Relaxed structures from a DFT study of these cases:
- an O vacancy near the interface of amorphous HfO2 on amorphous InGaZn4O7
- an O vacancy with added 2 H near the interface of amorphous HfO2 on amorphous InGaZn4O7

They can include metastable forms and reference structures, such as a clean host or a free molecule. Learned potentials proposed many of the starting structures, and made any amorphous part.

A periodic cell (Ga11H2Hf40In11O156Zn44, charge +4), relaxed in r2SCAN:
264
Lattice="11 0 0 0 11 0 0 0 26.5684" pbc="T T T"
O 4.477 8.64 0.031
H 8.993 10.309 0.005
O 9.716 9.698 0.329
O 3.041 6.445 0.629
O 0.127 7.41 0.657
In 1.447 2.545 0.822
H 0.826 8.09 0.774
Zn 7.348 7.052 0.857
O 6.848 9.004 0.986
O 6.259 5.501 1.21
O 1.916 9.849 1.154
Zn 0.111 10.844 1.151
Zn 5.221 2.069 1.392
O 1.294 4.52 1.412
O 5.287 0.185 1.502
Zn 3.245 8.345 1.556
In 7.401 10.842 1.867
O 10.826 1.579 2.036
Zn 4.436 5.7 1.988
Zn 3.377 10.993 2.087
Zn 9.924 7.873 2.286
O 2.639 1.817 2.4
O 5.081 3.602 2.47
O 7.662 1.707 2.589
Zn 6.941 4.275 2.616
O 8.947 4.192 2.659
O 8.171 7.239 2.711
Zn 6.203 8.328 2.82
Ga 9.303 2.426 2.868
O 4.458 7.609 2.892
Zn 1.336 5.186 3.194
O 3.279 5.422 3.624
O 10.967 6.54 3.569
Zn 0.987 1.794 3.699
O 10.24 9.213 3.8
O 6.987 9.879 3.751
In 3.614 3.248 3.851
O 3.861 10.566 3.928
In 8.924 5.734 4.144
Zn 5.619 0.143 4.403
O 1.595 3.516 4.396
O 2.18 8.324 4.41
O 7.001 4.865 4.547
O 9.986 1.896 4.554
Ga 3.587 6.982 4.629
Ga 0.387 7.964 4.688
Zn 10.166 10.963 4.727
Zn 8.245 8.919 4.882
O 4.989 2.062 4.953
O 1.221 0.272 5.074
Ga 2.675 9.989 5.137
Zn 6.375 3.327 5.447
O 8.239 7.197 5.662
O 5.045 7.375 5.683
O 10.016 4.99 5.842
Zn 1.012 4.721 5.919
Zn 9.564 3.095 6.138
Zn 6.478 6.101 6.112
O 8.906 10.375 6.101
O 2.372 6.113 6.231
O 5.981 10.852 6.371
O 0.075 7.96 6.483
Ga 1.156 1.385 6.619
Zn 4.666 1.35 6.74
O 7.755 2.42 6.688
Zn 5.325 8.971 6.745
O 5.306 4.467 6.825
O 3.258 9.444 6.824
Ga 7.673 0.517 6.91
O 0.472 3.046 6.921
O 2.837 1.101 7.308
In 9.456 6.587 7.324
Zn 10.336 9.584 7.424
Zn 3.692 5.3 7.472
Zn 1.982 7.673 7.53
O 0.005 0.411 7.67
O 7.594 5.527 7.909
O 6.357 8.343 8.303
In 6.548 3.665 8.398
Ga 2.664 10.469 8.412
O 5.21 2.02 8.48
O 7.706 0.284 8.712
Zn 0.652 3.901 8.73
O 10.683 5.578 8.708
O 9.407 8.392 8.707
O 1.351 9.165 8.712
O 2.615 4.162 8.849
O 3.461 6.928 8.818
Zn 3.31 2.376 9.198
Ga 0.242 0.956 9.431
Zn 4.651 8.354 9.417
O 4.201 10.249 9.515
Zn 5.77 0.529 9.562
In 6.755 6.459 9.578
O 2.059 0.791 9.764
In 7.721 9.353 9.757
O 10.743 2.629 9.871
O 5.339 4.909 9.967
In 10.931 8.948 10.302
Zn 8.273 1.39 10.393
O 7.372 3.15 10.37
In 3.285 5.513 10.414
O 10.113 10.888 10.355
Ga 10.304 5.916 10.453
O 8.445 6.129 10.846
O 6.084 8.012 10.811
O 4.051 2.135 11.028
O 0.589 7.119 11.004
O 6.925 0.001 11.056
Zn 5.583 3.373 11.325
In 3.38 0.033 11.463
O 8.944 8.872 11.468
Zn 8.431 4.282 11.621
O 10.437 4.581 11.741
Zn 10.82 2.656 11.833
O 1.633 9.829 11.851
O 2.289 4.61 12.063
O 3.743 6.903 12.051
Zn 2.115 7.981 12.067
O 9.105 1.645 12.243
Zn 9.361 10.656 12.196
Zn 2.767 2.693 12.451
Zn 8.277 7.389 12.509
Ga 5.188 7.99 12.502
O 4.714 9.767 12.509
Zn 6.371 10.803 12.902
Zn 0.605 5.528 13.042
O 1.02 1.827 13.131
O 5.166 4.046 13.107
O 3.751 0.985 13.432
O 6.511 7.06 13.415
Zn 3.547 5.205 13.514
Zn 1.054 10.843 13.522
O 8.203 4.147 13.557
O 6.564 1.635 13.728
O 1.392 7.261 13.697
Ga 8.284 2.308 13.806
O 9.558 6.708 13.827
O 10.223 10.047 13.819
Zn 6.482 5.094 14.009
Zn 10.721 8.191 14.255
O 7.162 9.63 14.256
O 3.014 3.266 14.428
Hf 4.862 2.277 14.644
Zn 4.072 10.366 14.61
O 0.017 4.371 14.652
O 4.492 8.386 14.734
O 2.097 10.01 14.978
O 9.312 1.542 15.119
Hf 1.183 2.813 15.059
Hf 9.312 5.322 15.301
O 3.164 5.931 15.295
Hf 2.552 7.861 15.34
Hf 8.748 10.39 15.322
Hf 6.508 7.901 15.483
O 7.305 5.962 15.606
O 5.261 3.872 15.917
O 4.798 0.765 16.025
O 0.627 7.966 16.078
O 8.472 8.399 16.062
O 8.275 3.815 16.218
O 0.845 1.302 16.267
O 7.573 0.484 16.561
O 10.267 10.07 16.57
O 1.996 3.535 16.832
Hf 3.563 4.803 16.93
O 5.34 6.548 16.965
O 5.887 9.099 17.027
Hf 1.308 10.38 16.967
O 9.831 6.063 17.116
Hf 8.822 2.096 17.154
O 2.868 8.787 17.186
Hf 6.678 4.72 17.339
Hf 10.08 8.084 17.358
Hf 5.866 0.07 17.658
O 10.328 3.53 18.025
Hf 4.463 7.939 18.158
O 10.142 1.045 18.334
Hf 1.018 2.277 18.341
O 7.3 2.829 18.273
O 3.015 6.207 18.294
O 2.066 0.573 18.384
O 4.939 4.255 18.411
O 0.321 9.372 18.602
O 7.723 5.843 18.755
O 8.765 8.643 18.874
O 7.477 0.204 19.03
O 4.681 9.877 18.975
Hf 9.639 5.104 19.121
O 5.144 1.464 19.204
O 2.322 3.711 19.309
O 0.38 6.818 19.352
Hf 9.378 10.587 19.499
O 5.626 7.382 19.8
Hf 4.232 3.199 19.97
Hf 1.935 5.627 19.989
Hf 7.219 1.938 20.245
Hf 7.675 7.59 20.171
O 8.665 3.612 20.322
Hf 1.131 8.713 20.299
O 0.601 2.017 20.442
O 2.82 7.52 20.582
Hf 4.375 10.923 20.599
O 10.965 4.649 20.72
O 8.979 1.047 20.867
O 9.069 6.413 20.889
O 5.937 3.395 21.041
O 2.445 10.176 21.021
O 10.966 10.35 20.966
O 3.399 1.664 21.154
O 3.604 4.955 21.213
O 8.4 9.499 21.265
O 6.169 0.503 21.451
Hf 9.991 2.701 21.491
Hf 4.716 7.334 21.645
Hf 1.613 0.891 21.766
O 4.829 9.375 21.883
O 0.163 8.033 22.025
O 6.794 7.903 22.09
O 1.428 5.845 22.394
Hf 10.285 5.787 22.352
Hf 6.709 9.965 22.627
O 7.907 2.514 22.664
O 5.777 5.862 22.68
Hf 9.903 9.996 22.67
O 10.851 1.075 22.936
O 1.83 2.923 22.924
Hf 6.552 4.014 22.884
Hf 2.93 4.501 23.077
O 10.383 3.862 23.163
O 8.383 5.477 23.378
O 3.579 7.386 23.373
O 4.648 3.414 23.541
Hf 1.537 7.609 23.502
O 8.338 10.903 23.558
O 8.919 8.337 23.691
O 2.427 0.467 23.775
Hf 7.168 7.036 23.983
O 0.268 9.452 24.247
O 5.777 0.595 24.307
Hf 0.466 2.377 24.496
O 6.243 8.91 24.474
Hf 7.761 1.516 24.628
O 0.046 6.647 24.57
Hf 4.044 1.796 24.716
Zn 9.17 4.163 24.833
O 2.562 5.571 24.827
O 7.203 3.579 24.905
O 9.541 2.119 25.154
O 5.733 6.194 25.238
O 2.181 8.31 25.321
Hf 3.988 7.119 25.448
Hf 9.9 8.156 25.387
Hf 2.003 10.359 25.427
O 2.338 2.74 25.489
O 0.065 4.118 25.698
O 8.386 6.965 25.813
O 3.79 0.11 25.941
Hf 5.703 10.169 26.035
O 0.761 0.818 26.088
O 4.995 2.723 26.205
Zn 5.966 4.419 26.167
O 7.514 0.278 26.313
Hf 1.187 5.654 26.326

A periodic cell (Ga11H2Hf40In11O156Zn44, charge +2), relaxed in r2SCAN:
264
Lattice="11 0 0 0 11 0 0 0 26.5684" pbc="T T T"
O 4.544 8.575 0.104
O 3.029 6.469 0.596
O 0.119 7.457 0.607
H 0.793 8.174 0.631
In 1.399 2.611 0.808
Zn 7.38 7.116 1.049
O 6.952 9.037 0.973
O 1.821 9.893 1.094
O 6.199 5.568 1.238
Zn 10.806 10.899 1.164
O 1.325 4.597 1.408
Zn 5.882 1.795 1.465
Zn 3.065 8.41 1.452
O 5.189 10.947 1.529
In 8.226 10.503 1.923
O 10.794 1.798 1.981
Zn 4.451 5.945 1.965
Zn 3.312 0.085 2.063
O 7.626 1.513 2.426
O 2.555 1.842 2.4
O 5.248 3.358 2.428
Zn 10.123 8.01 2.381
Zn 5.65 9.11 2.528
O 8.832 4.17 2.657
Zn 6.863 4.371 2.672
O 8.441 7.206 2.687
Ga 9.187 2.403 2.787
O 4.302 7.794 2.847
Zn 1.458 5.206 3.202
O 3.43 5.442 3.593
Zn 0.91 1.881 3.677
In 3.676 3.209 3.696
O 0.101 6.511 3.651
O 6.992 9.931 3.717
O 3.904 10.617 3.931
In 8.986 5.736 4.111
O 10.282 9.105 4.063
Zn 5.711 0.271 4.345
O 1.68 3.544 4.391
O 9.908 1.883 4.497
O 2.199 8.354 4.516
O 7.022 4.913 4.589
Ga 3.625 7.052 4.587
Zn 10.134 10.949 4.653
Zn 8.189 8.857 4.778
Ga 0.452 7.876 4.852
O 4.998 2.092 4.972
O 1.233 0.322 5.054
Ga 2.699 10.05 5.133
Zn 6.345 3.382 5.455
O 8.255 7.193 5.689
O 5.034 7.401 5.704
O 10.02 4.973 5.838
Zn 1.021 4.691 5.898
Zn 9.538 3.081 6.082
Zn 6.495 6.152 6.096
O 8.876 10.389 6.09
O 2.352 6.1 6.237
O 5.97 10.881 6.365
Ga 1.157 1.362 6.614
O 0.11 7.902 6.643
Zn 4.648 1.353 6.732
O 7.74 2.436 6.703
Zn 5.332 9.016 6.721
O 3.267 9.511 6.842
Ga 7.659 0.526 6.903
O 0.437 3.008 6.906
O 5.329 4.506 6.858
In 9.456 6.552 7.335
O 2.832 1.15 7.36
Zn 3.684 5.298 7.44
Zn 10.214 9.573 7.363
Zn 1.987 7.655 7.583
O 0.083 0.315 7.694
O 7.614 5.522 7.952
O 6.346 8.355 8.306
In 6.567 3.661 8.397
Ga 2.667 10.477 8.431
O 5.216 2.031 8.483
O 7.712 0.289 8.715
Zn 0.64 3.876 8.708
O 10.667 5.546 8.737
O 9.385 8.398 8.728
O 3.486 6.906 8.825
O 1.466 9.112 8.843
O 2.601 4.158 8.852
Zn 3.31 2.372 9.19
Ga 0.252 0.928 9.437
Zn 4.638 8.366 9.401
O 4.218 10.266 9.537
Zn 5.777 0.541 9.557
In 6.74 6.461 9.584
O 2.061 0.789 9.804
In 7.702 9.355 9.766
O 10.73 2.601 9.862
O 5.344 4.902 9.998
In 10.916 8.931 10.275
Zn 8.286 1.381 10.392
O 7.374 3.135 10.383
In 3.292 5.497 10.412
O 10.115 10.878 10.374
Ga 10.283 5.896 10.472
O 6.068 8.01 10.817
O 8.428 6.121 10.871
O 4.046 2.139 11.036
O 0.545 7.112 11.042
O 6.922 0.005 11.065
Zn 5.581 3.363 11.33
In 3.381 0.025 11.472
O 8.923 8.869 11.481
Zn 8.414 4.27 11.632
Zn 10.812 2.635 11.826
O 10.423 4.557 11.755
O 1.64 9.829 11.888
O 2.28 4.607 12.067
O 3.73 6.896 12.061
Zn 2.097 7.974 12.067
Zn 9.361 10.641 12.208
O 9.1 1.631 12.259
Zn 2.756 2.686 12.449
Zn 8.266 7.385 12.52
Ga 5.178 7.982 12.507
O 4.717 9.762 12.53
Zn 6.376 10.796 12.91
Zn 0.597 5.522 13.043
O 1.011 1.82 13.136
O 5.158 4.04 13.117
O 3.746 0.978 13.442
O 6.5 7.055 13.427
Zn 3.534 5.197 13.524
Zn 1.052 10.835 13.536
O 8.189 4.136 13.568
O 6.557 1.629 13.742
O 1.39 7.251 13.708
Ga 8.279 2.297 13.82
O 9.549 6.701 13.836
O 10.218 10.037 13.836
Zn 6.467 5.088 14.024
Zn 10.717 8.179 14.268
O 7.159 9.623 14.27
O 3 3.257 14.423
Zn 4.069 10.359 14.618
Hf 4.851 2.276 14.654
O 0.007 4.364 14.656
O 4.487 8.379 14.75
O 2.095 10.001 14.991
O 9.306 1.533 15.134
Hf 1.173 2.806 15.065
Hf 9.298 5.309 15.306
O 3.156 5.919 15.309
Hf 8.745 10.376 15.343
Hf 2.549 7.851 15.353
Hf 6.501 7.895 15.504
O 7.294 5.954 15.615
O 5.242 3.868 15.925
O 4.793 0.763 16.035
O 0.625 7.951 16.087
O 8.468 8.387 16.079
O 8.259 3.802 16.22
O 0.843 1.288 16.263
O 7.566 0.474 16.57
O 10.268 10.05 16.581
O 1.989 3.525 16.833
Hf 3.547 4.803 16.961
O 5.33 6.55 16.977
O 5.881 9.097 17.042
Hf 1.306 10.373 16.978
O 9.823 6.05 17.109
Hf 8.808 2.091 17.174
O 2.864 8.783 17.194
Hf 6.671 4.713 17.357
Hf 10.09 8.064 17.386
Hf 5.859 0.07 17.676
O 10.318 3.521 18.017
Hf 4.452 7.93 18.181
O 10.138 1.032 18.334
O 7.285 2.823 18.282
O 3.013 6.208 18.312
O 2.062 0.575 18.386
Hf 1.003 2.274 18.357
O 4.932 4.249 18.422
O 0.327 9.367 18.609
O 7.716 5.828 18.743
O 8.765 8.641 18.882
O 7.469 0.208 19.038
O 4.662 9.881 18.979
Hf 9.625 5.105 19.127
O 5.133 1.464 19.211
O 2.309 3.718 19.306
O 0.361 6.803 19.305
Hf 9.366 10.585 19.516
O 5.64 7.403 19.81
Hf 4.221 3.203 19.99
Hf 1.902 5.612 20.035
Hf 7.678 7.63 20.226
Hf 7.212 1.942 20.28
O 8.672 3.602 20.311
Hf 1.126 8.707 20.31
O 0.59 2.013 20.444
O 2.822 7.523 20.569
Hf 4.362 10.931 20.605
O 10.963 4.66 20.716
O 8.973 1.047 20.872
O 9.046 6.399 20.888
O 2.431 10.177 21.038
O 10.951 10.334 20.977
O 5.923 3.398 21.055
O 3.38 1.666 21.157
O 3.6 4.929 21.217
O 8.384 9.489 21.261
O 6.158 0.503 21.454
Hf 9.989 2.706 21.511
Hf 4.706 7.344 21.649
Hf 1.597 0.887 21.794
O 4.811 9.39 21.883
O 0.154 7.949 21.967
O 6.764 7.921 22.128
O 1.463 5.838 22.354
Hf 10.284 5.811 22.367
O 7.88 2.522 22.639
O 5.747 5.852 22.646
Hf 6.65 9.995 22.705
Hf 9.888 9.979 22.682
O 10.812 1.089 22.917
O 1.776 2.954 22.895
Hf 6.54 4.013 22.919
Hf 2.931 4.473 23.094
O 10.368 3.888 23.159
O 8.352 5.472 23.375
O 3.594 7.463 23.378
Hf 1.549 7.621 23.502
O 4.648 3.378 23.584
O 8.93 8.271 23.636
O 8.333 10.893 23.568
O 2.31 0.585 23.819
Hf 7.116 7.005 24.005
O 0.425 9.419 24.047
O 5.797 0.52 24.25
Hf 0.515 2.322 24.501
O 0.056 6.593 24.506
O 6.216 8.857 24.52
Hf 7.74 1.514 24.663
Hf 4.101 1.771 24.833
Zn 9.196 4.129 24.82
O 2.58 5.594 24.796
O 7.218 3.583 24.925
O 9.552 2.113 25.107
O 5.681 6.076 25.201
Hf 4.021 7.144 25.437
Hf 9.824 8.036 25.356
O 2.165 8.284 25.364
Hf 1.917 10.357 25.439
O 2.425 2.764 25.512
O 0.132 4.082 25.699
O 8.298 6.937 25.843
O 3.777 10.992 25.857
O 0.743 0.865 26.12
Hf 5.752 10.165 26.13
H 8.941 10.43 26.062
O 9.74 9.854 26.19
O 7.485 0.342 26.321
O 5.207 2.504 26.291
Zn 5.967 4.35 26.26
Hf 1.212 5.685 26.309

A periodic cell (Ga11H2Hf40In11O156Zn44, charge +4), relaxed in r2SCAN:
264
Lattice="11 0 0 0 11 0 0 0 26.5684" pbc="T T T"
O 4.579 8.523 0.089
O 0.097 7.085 0.339
Zn 10.011 0.664 0.391
O 9.715 9.634 0.364
O 3.055 6.424 0.524
H 7.652 0.799 0.721
In 1.637 2.514 0.843
O 6.925 9.02 1.021
Zn 7.133 7.11 1.072
O 2.065 9.891 1.062
Zn 5.29 1.738 1.26
O 6.136 5.486 1.253
O 1.392 4.514 1.403
Zn 3.019 8.287 1.392
O 5.126 10.874 1.578
O 8.623 0.826 1.915
O 0.027 1.882 2.015
Zn 4.404 5.966 1.962
Zn 10.271 7.103 1.967
In 8.554 9.68 2.202
Zn 3.245 10.928 2.202
O 2.782 1.823 2.445
O 5.424 3.095 2.545
Zn 6.876 4.282 2.638
O 8.498 7.203 2.556
Zn 5.564 9.165 2.602
O 8.804 4.028 2.69
Ga 9.387 2.307 2.773
O 4.26 7.775 2.859
Zn 1.488 5.092 3.207
O 3.457 5.395 3.588
O 0.083 6.448 3.611
Zn 1.058 1.815 3.677
In 3.782 3.215 3.784
O 10.062 9.286 3.844
O 7.018 9.893 3.773
O 3.927 10.551 4.025
In 8.88 5.724 4.155
Zn 5.704 0.241 4.421
O 1.744 3.502 4.434
O 2.086 8.379 4.443
O 9.897 1.885 4.54
O 6.944 4.93 4.545
Ga 3.539 7.037 4.609
Ga 0.272 8.029 4.617
Zn 10.135 10.992 4.796
O 5.05 2.07 5.048
O 1.224 0.317 5.073
Zn 8.039 8.955 5.118
Ga 2.656 10.009 5.17
Zn 6.385 3.392 5.509
O 8.184 7.179 5.677
O 4.986 7.419 5.684
O 9.993 4.999 5.817
Zn 1.01 4.729 5.885
Zn 9.55 3.098 6.11
Zn 6.417 6.149 6.125
O 2.366 6.136 6.181
O 8.87 10.402 6.189
O 0.01 7.972 6.436
O 5.988 10.855 6.405
Ga 1.163 1.419 6.62
O 7.749 2.459 6.73
Zn 4.658 1.334 6.789
Zn 5.277 8.999 6.758
O 0.454 3.073 6.899
O 5.303 4.519 6.856
O 3.22 9.453 6.861
Ga 7.653 0.564 6.975
O 2.826 1.117 7.343
In 9.438 6.596 7.329
Zn 10.347 9.591 7.447
Zn 3.662 5.331 7.459
Zn 1.956 7.703 7.484
O 0.004 0.44 7.666
O 7.593 5.541 7.94
O 6.335 8.359 8.304
In 6.531 3.694 8.433
Ga 2.625 10.48 8.441
O 5.202 2.043 8.513
Zn 0.634 3.916 8.717
O 10.673 5.595 8.709
O 9.38 8.4 8.718
O 1.293 9.175 8.695
O 7.678 0.322 8.769
O 2.598 4.179 8.839
O 3.422 6.949 8.808
Zn 3.286 2.391 9.209
Ga 0.215 0.973 9.434
Zn 4.627 8.362 9.417
O 4.17 10.258 9.536
Zn 5.732 0.556 9.617
In 6.747 6.481 9.594
O 2.03 0.8 9.787
In 7.698 9.375 9.771
O 10.736 2.651 9.874
O 5.319 4.937 9.985
In 10.902 8.955 10.316
Zn 8.235 1.414 10.432
O 7.35 3.177 10.405
In 3.258 5.533 10.407
O 10.096 10.899 10.361
Ga 10.289 5.924 10.456
O 6.063 8.034 10.816
O 8.435 6.148 10.864
O 4.033 2.147 11.036
O 0.574 7.128 11.011
O 6.897 0.014 11.094
Zn 5.558 3.399 11.34
In 3.355 0.044 11.484
O 8.922 8.889 11.48
Zn 8.417 4.307 11.647
Zn 10.813 2.671 11.837
O 10.424 4.595 11.751
O 1.609 9.839 11.862
O 2.278 4.622 12.066
O 3.726 6.917 12.05
Zn 2.099 7.994 12.075
Zn 9.345 10.672 12.204
O 9.098 1.661 12.257
Zn 2.755 2.707 12.464
Zn 8.264 7.404 12.526
Ga 5.172 8.002 12.511
O 4.69 9.776 12.53
Zn 6.347 10.813 12.934
Zn 0.592 5.542 13.049
O 1.008 1.844 13.145
O 5.154 4.061 13.123
O 3.742 1.001 13.442
O 6.494 7.07 13.425
Zn 3.537 5.224 13.513
Zn 1.032 10.859 13.533
O 8.194 4.161 13.58
O 6.557 1.649 13.747
O 1.377 7.274 13.705
Ga 8.277 2.322 13.821
O 9.545 6.725 13.842
O 10.204 10.06 13.828
Zn 6.47 5.102 14.034
Zn 10.71 8.207 14.268
O 7.149 9.636 14.273
O 3.006 3.281 14.442
Zn 4.054 10.379 14.624
Hf 4.854 2.292 14.658
O 0.012 4.389 14.666
O 4.478 8.397 14.749
O 2.079 10.025 14.985
O 9.307 1.555 15.131
Hf 1.177 2.831 15.075
Hf 9.309 5.34 15.319
O 3.156 5.944 15.295
Hf 2.538 7.872 15.346
Hf 8.737 10.399 15.338
Hf 6.495 7.913 15.494
O 7.301 5.978 15.623
O 5.268 3.888 15.925
O 4.785 0.776 16.033
O 0.614 7.972 16.089
O 8.459 8.414 16.086
O 8.277 3.833 16.238
O 0.833 1.322 16.285
O 7.563 0.501 16.567
O 10.263 10.081 16.577
O 1.995 3.549 16.849
Hf 3.562 4.822 16.932
O 5.329 6.557 16.974
O 5.869 9.111 17.032
Hf 1.3 10.394 16.978
O 9.825 6.076 17.136
Hf 8.823 2.105 17.16
O 2.854 8.804 17.188
Hf 6.678 4.741 17.355
Hf 10.072 8.096 17.374
Hf 5.855 0.076 17.664
O 10.321 3.542 18.053
Hf 4.443 7.951 18.165
O 7.291 2.835 18.274
O 3.005 6.216 18.291
O 2.064 0.583 18.394
O 10.132 1.052 18.351
Hf 1.014 2.287 18.356
O 4.938 4.266 18.42
O 0.314 9.39 18.616
O 7.728 5.856 18.786
O 8.773 8.654 18.904
O 7.466 0.198 19.034
O 4.654 9.893 18.976
O 5.133 1.477 19.206
Hf 9.637 5.113 19.157
O 2.309 3.716 19.335
O 0.36 6.825 19.378
Hf 9.373 10.601 19.532
O 5.659 7.422 19.775
Hf 4.225 3.215 19.977
Hf 1.918 5.638 20.005
Hf 7.205 1.95 20.221
Hf 7.691 7.603 20.198
O 8.638 3.623 20.344
Hf 1.131 8.745 20.312
O 0.603 2.009 20.454
O 2.836 7.559 20.538
Hf 4.36 10.94 20.601
O 10.944 4.633 20.742
O 8.947 1.074 20.872
O 9.062 6.425 20.967
O 2.433 10.201 21.049
O 10.947 10.366 21.001
O 5.931 3.377 21.069
O 3.399 1.679 21.188
O 3.646 4.984 21.178
O 8.414 9.506 21.308
O 6.165 0.509 21.441
Hf 9.996 2.705 21.481
Hf 4.72 7.35 21.598
Hf 1.603 0.902 21.807
O 4.796 9.393 21.895
O 6.778 7.964 22.107
O 0.191 8.096 22.054
O 1.453 5.851 22.281
Hf 10.289 5.78 22.425
O 5.864 5.875 22.568
O 7.91 2.53 22.717
Hf 9.89 9.944 22.717
Hf 6.653 10.008 22.674
O 10.812 1.085 22.945
O 1.814 2.968 22.913
Hf 6.538 4.04 22.897
Hf 2.945 4.531 23.036
O 10.35 3.821 23.187
O 3.628 7.263 23.299
O 8.387 5.466 23.474
Hf 1.571 7.578 23.48
O 4.657 3.44 23.556
O 8.325 10.859 23.616
O 8.914 8.296 23.817
O 2.326 0.587 23.858
Hf 7.163 7.058 23.93
O 5.796 0.571 24.231
O 0.048 6.615 24.397
O 0.245 9.472 24.373
Hf 7.697 1.529 24.545
Hf 0.507 2.341 24.496
O 6.215 8.879 24.525
Hf 4.008 1.769 24.665
O 2.549 5.613 24.734
Zn 9.155 4.048 24.819
O 7.207 3.568 24.959
O 5.759 6.105 25.169
O 2.345 8.389 25.176
O 9.504 1.888 25.32
Hf 4.039 7.111 25.385
O 2.348 2.837 25.461
Hf 10.03 8.253 25.517
Hf 1.974 10.347 25.609
O 10.957 4.045 25.689
O 3.84 0.075 25.861
O 8.342 6.908 25.975
O 0.762 0.916 26.1
H 8.671 6.011 26.11
Hf 5.696 10.131 26.147
O 4.896 2.677 26.226
Zn 5.866 4.356 26.185
Hf 1.195 5.529 26.263
O 7.122 0.698 26.438
